Relaxed surfaces of Ti2SSe3 (R-3m)

Miller indices refer to the conventional cell with roughly a = 7.1 Å, c = 17.5 Å. A slab's termination, or an adsorbate's site, needn't be the most stable one. Unless it was free, the lattice is the bulk crystal's, which may come from another functional.

A (01-12) slab (4 S, 12 Se and 8 Ti atoms), relaxed in RPBE with the first 12 atoms held:
24
Lattice="7.2539 0 0 0 7.3684 0 0 0 22.5859" pbc="T T F"
Ti 3.627 0.114 10.061
Se 1.808 1.959 10.067
Se 5.446 1.959 10.067
Ti 3.627 3.798 10.061
Se 1.808 5.636 10.054
Se 5.446 5.636 10.054
S 3.627 7.356 12.519
Se 0 0.18 12.643
Se 3.627 3.845 12.647
Ti 1.813 5.697 12.645
Ti 5.44 5.697 12.645
S 0 4.038 12.771
Se 0 0.149 7.06
S 0 3.466 7.24
Se 3.627 3.647 7.406
S 3.627 0.265 7.623
Ti 1.679 1.89 7.633
Ti 5.574 1.89 7.633
Ti 0 0.36 15.08
Ti 0 3.806 15.062
Se 1.742 5.755 15.286
Se 5.512 5.755 15.286
Se 1.71 2.073 15.59
Se 5.544 2.073 15.59

A (01-12) slab (4 S, 12 Se and 8 Ti atoms), relaxed in RPBE with the first 12 atoms held:
24
Lattice="7.2539 0 0 0 7.3684 0 0 0 22.5859" pbc="T T F"
Se 0 0.149 5.81
S 0 3.466 5.99
Se 3.627 3.647 6.156
S 3.627 0.265 6.373
Ti 1.679 1.89 6.383
Ti 5.574 1.89 6.383
Ti 3.627 0.114 8.811
Se 1.808 1.959 8.817
Se 5.446 1.959 8.817
Ti 3.627 3.798 8.811
Se 1.808 5.636 8.804
Se 5.446 5.636 8.804
Se 0 0.135 11.244
S 0 3.995 11.345
S 3.627 7.353 11.309
Se 3.627 3.778 11.391
Ti 1.886 5.673 11.419
Ti 5.367 5.673 11.419
Ti 0 3.727 13.629
Ti 0 0.337 13.679
Se 1.714 5.695 13.984
Se 5.54 5.695 13.984
Se 1.72 2.02 14.186
Se 5.534 2.02 14.186

A (01-12) slab with H added as an adsorbate (1 H, 4 S, 12 Se and 8 Ti atoms), relaxed in RPBE with the first 12 atoms held:
25
Lattice="7.2539 0 0 0 7.3684 0 0 0 22.5859" pbc="T T F"
Se 1.71 2.073 5.746
Se 5.544 2.073 5.746
Se 1.742 5.755 6.05
Se 5.512 5.755 6.05
Ti 0 0.36 6.256
Ti 0 3.806 6.273
S 0 4.038 8.565
Se 0 0.18 8.693
Se 3.627 3.845 8.689
Ti 1.813 5.697 8.691
Ti 5.44 5.697 8.691
S 3.627 7.356 8.817
Ti 3.627 0.028 11.197
Se 1.804 1.977 11.156
Se 5.45 1.977 11.156
Ti 3.627 3.909 11.227
Se 1.784 5.652 11.315
Se 5.47 5.652 11.315
Ti 1.843 1.872 13.555
Ti 5.411 1.872 13.555
S 3.627 0.276 13.748
Se 3.627 3.7 13.911
H 0 4.604 13.934
Se 0 0.323 14.268
S 0 3.356 14.484

A (01-12) slab with H added as an adsorbate (1 H, 4 S, 12 Se and 8 Ti atoms), relaxed in RPBE with the first 12 atoms held:
25
Lattice="7.2539 0 0 0 7.3684 0 0 0 22.5859" pbc="T T F"
Se 0 0.149 5.81
S 0 3.466 5.99
Se 3.627 3.647 6.156
S 3.627 0.265 6.373
Ti 1.679 1.89 6.383
Ti 5.574 1.89 6.383
Ti 3.627 0.114 8.811
Se 1.808 1.959 8.817
Se 5.446 1.959 8.817
Ti 3.627 3.798 8.811
Se 1.808 5.636 8.804
Se 5.446 5.636 8.804
Se 0.005 0.165 11.301
Ti 1.913 5.675 11.348
Ti 5.34 5.67 11.31
S 3.633 7.355 11.322
Se 3.635 3.79 11.419
S 0.008 3.992 11.396
Ti 7.21 0.164 13.7
Ti 7.225 3.913 13.662
Se 1.762 5.716 14.025
Se 5.491 5.71 14.037
H 2.883 2.007 14.161
Se 5.692 2.037 14.368
Se 1.522 2.033 14.787

A (01-12) slab with H added as an adsorbate (1 H, 4 S, 12 Se and 8 Ti atoms), relaxed in RPBE with the first 12 atoms held:
25
Lattice="7.2539 0 0 0 7.3684 0 0 0 22.5859" pbc="T T F"
Se 1.71 2.073 5.746
Se 5.544 2.073 5.746
Se 1.742 5.755 6.05
Se 5.512 5.755 6.05
Ti 0 0.36 6.256
Ti 0 3.806 6.273
S 0 4.038 8.565
Se 0 0.18 8.693
Se 3.627 3.845 8.689
Ti 1.813 5.697 8.691
Ti 5.44 5.697 8.691
S 3.627 7.356 8.817
Se 1.803 1.962 11.146
Se 5.45 1.962 11.146
Ti 3.627 0.03 11.238
Ti 3.627 3.913 11.191
Se 1.782 5.635 11.315
Se 5.472 5.635 11.315
Ti 1.83 1.96 13.545
Ti 5.424 1.96 13.545
S 3.627 0.292 13.731
Se 3.627 3.706 13.916
H 0 6.363 14.027
S 0 3.332 14.158
Se 0 0.339 14.677

A (01-12) slab (4 S, 12 Se and 8 Ti atoms), relaxed in RPBE with the first 12 atoms held:
24
Lattice="7.2539 0 0 0 7.3684 0 0 0 22.5859" pbc="T T F"
Se 1.71 2.073 5.746
Se 5.544 2.073 5.746
Se 1.742 5.755 6.05
Se 5.512 5.755 6.05
Ti 0 0.36 6.256
Ti 0 3.806 6.273
S 0 4.038 8.565
Se 0 0.18 8.693
Se 3.627 3.845 8.689
Ti 1.813 5.697 8.691
Ti 5.44 5.697 8.691
S 3.627 7.356 8.817
Se 1.822 1.968 11.096
Se 5.432 1.968 11.096
Ti 3.627 0.088 11.329
Ti 3.627 3.91 11.302
Se 1.772 5.645 11.284
Se 5.481 5.645 11.284
Ti 1.655 1.942 13.533
Ti 5.599 1.942 13.533
S 3.627 0.333 13.69
Se 3.627 3.668 13.875
S 0 3.525 13.955
Se 0 0.192 14.117

A (01-12) slab with OH added as an adsorbate (1 H, 1 O, 4 S, 12 Se and 8 Ti atoms), relaxed in RPBE with the first 12 atoms held:
26
Lattice="7.2539 0 0 0 7.3684 0 0 0 22.5859" pbc="T T F"
Se 1.71 2.073 5.746
Se 5.544 2.073 5.746
Se 1.742 5.755 6.05
Se 5.512 5.755 6.05
Ti 0 0.36 6.256
Ti 0 3.806 6.273
S 0 4.038 8.565
Se 0 0.18 8.693
Se 3.627 3.845 8.689
Ti 1.813 5.697 8.691
Ti 5.44 5.697 8.691
S 3.627 7.356 8.817
Se 1.794 1.976 11.07
Se 1.765 5.641 11.222
Se 5.399 1.961 11.3
Se 5.475 5.65 11.275
Ti 3.653 0.143 11.357
Ti 3.664 3.8 11.367
Ti 1.563 1.908 13.532
S 3.461 0.273 13.699
Se 3.474 3.733 13.845
Se 7.251 0.097 13.925
Ti 5.512 1.905 14.13
S 7.235 3.496 14.068
O 5.141 1.756 15.896
H 4.423 1.352 16.407

A (01-12) slab (4 S, 12 Se and 8 Ti atoms), relaxed in RPBE with the first 12 atoms held:
24
Lattice="7.2539 0 0 0 7.3684 0 0 0 22.5859" pbc="T T F"
Se 0 0.149 5.81
S 0 3.466 5.99
Se 3.627 3.647 6.156
S 3.627 0.265 6.373
Ti 1.679 1.89 6.383
Ti 5.574 1.89 6.383
Ti 3.627 0.114 8.811
Se 1.808 1.959 8.817
Se 5.446 1.959 8.817
Ti 3.627 3.798 8.811
Se 1.808 5.636 8.804
Se 5.446 5.636 8.804
S 3.624 0.001 11.33
Se 7.252 0.173 11.31
Ti 1.934 5.677 11.3
Ti 5.316 5.679 11.299
Se 3.628 3.781 11.433
S -0.001 3.997 11.395
Ti 7.247 4.07 13.636
Ti 7.249 0.016 13.674
Se 1.813 5.724 14.054
Se 5.428 5.729 14.052
Se 1.192 2.054 14.885
Se 6.049 2.052 14.883
